Relaxed structures: In0.8125Ga0.1875P/In0.9375Al0.0625P on InP(110)

Each layer is strained to the substrate's lattice, and an alloy is one quasirandom cell.

A superlattice of the two layers (Al2Ga6In56P64), relaxed in r2SCAN:
128
Lattice="8.3226 0 0 0 11.77 0 0 0 32.7653" pbc="T T T"
P 6.241 10.193 0.884
P 6.242 4.418 1.05
P 2.088 4.458 0.984
In 4.184 5.914 1.028
In 8.307 5.922 1.012
P 2.089 10.268 1.039
In 4.184 11.715 1.021
In 8.308 11.719 1.002
P 0.002 1.509 3.026
In 2.127 2.942 3.042
In 6.208 8.822 3.048
P 4.172 1.387 3.138
In 6.209 2.934 3.124
P 0.002 7.397 3.092
In 2.129 8.825 3.139
P 4.175 7.269 3.196
Ga 4.189 0.045 5.107
In 8.309 0.041 5.092
P 2.184 4.501 5.067
In 8.307 5.845 5.104
Ga 4.175 5.85 5.122
P 6.143 10.414 5.05
P 2.191 10.455 5.119
P 6.14 4.426 5.208
P 4.261 1.493 7.028
P 4.161 7.284 7.026
P 8.214 1.608 7.099
In 2.111 2.935 7.075
Ga 6.201 2.948 7.098
P 0.002 7.399 7.103
In 2.119 8.831 7.086
In 6.207 8.826 7.054
In 4.179 0.014 9.13
In 8.3 0.028 9.124
P 6.226 4.318 9.061
P 2.085 4.402 9.148
In 4.176 5.846 9.137
In 8.299 5.855 9.133
P 2.087 10.32 9.145
P 6.232 10.284 9.139
P 0.002 1.514 11.192
In 2.119 2.937 11.224
In 6.208 2.935 11.217
P 8.315 7.375 11.194
In 2.12 8.827 11.223
In 6.208 8.819 11.223
P 4.164 1.401 11.275
P 4.174 7.259 11.279
Ga 4.184 0.032 13.225
In 8.306 0.026 13.238
P 2.181 4.519 13.223
Ga 4.174 5.861 13.226
In 8.304 5.86 13.235
P 2.187 10.437 13.227
P 6.139 10.402 13.228
P 6.139 4.435 13.299
P 4.258 1.491 15.134
P 4.159 7.282 15.137
P 8.212 1.614 15.23
In 2.112 2.937 15.22
Ga 6.197 2.946 15.187
P 8.321 7.407 15.243
In 2.12 8.832 15.209
In 6.2 8.827 15.238
In 4.177 0.032 17.247
P 6.228 4.308 17.152
In 4.174 5.831 17.238
In 8.297 0.039 17.257
P 2.078 4.387 17.308
In 8.296 5.835 17.25
P 2.08 10.345 17.252
P 6.234 10.303 17.32
In 6.241 2.928 19.304
P 4.163 7.344 19.295
P 8.314 7.334 19.316
In 2.074 8.817 19.297
P 4.162 1.458 19.358
P 8.315 1.451 19.376
In 2.075 2.932 19.395
In 6.242 8.814 19.388
P 6.24 4.42 21.372
P 2.08 4.46 21.441
In 4.179 5.918 21.409
In 8.302 5.915 21.425
P 2.079 10.272 21.386
In 4.178 11.717 21.418
In 8.302 11.714 21.431
P 6.239 10.196 21.542
In 6.24 2.933 23.443
P 0 1.466 23.467
P 4.16 1.463 23.463
In 2.082 2.937 23.476
P 4.267 7.444 23.467
P 8.216 7.447 23.474
In 2.081 8.809 23.465
Al 6.24 8.817 23.491
P 6.242 10.205 25.441
P 2.082 4.438 25.527
P 6.242 4.404 25.521
In 4.18 5.9 25.511
In 8.305 5.899 25.511
P 2.082 10.292 25.529
In 4.182 11.731 25.517
In 8.302 11.73 25.515
P 4.172 1.437 27.602
P 8.315 1.44 27.594
In 2.083 2.93 27.595
In 6.242 2.925 27.594
P 4.164 7.348 27.602
P 0.001 7.352 27.595
In 2.084 8.813 27.595
In 6.242 8.814 27.596
P 2.083 4.437 29.664
P 6.243 4.404 29.668
In 4.181 5.9 29.694
In 8.306 5.897 29.678
P 2.084 10.291 29.663
In 4.184 11.732 29.689
In 8.304 11.727 29.67
P 6.242 10.204 29.752
P 0.004 1.459 31.72
P 4.164 1.468 31.746
In 2.081 2.936 31.714
In 6.248 2.932 31.744
P 4.269 7.446 31.738
P 8.217 7.441 31.716
In 2.08 8.809 31.726
Al 6.244 8.815 31.701
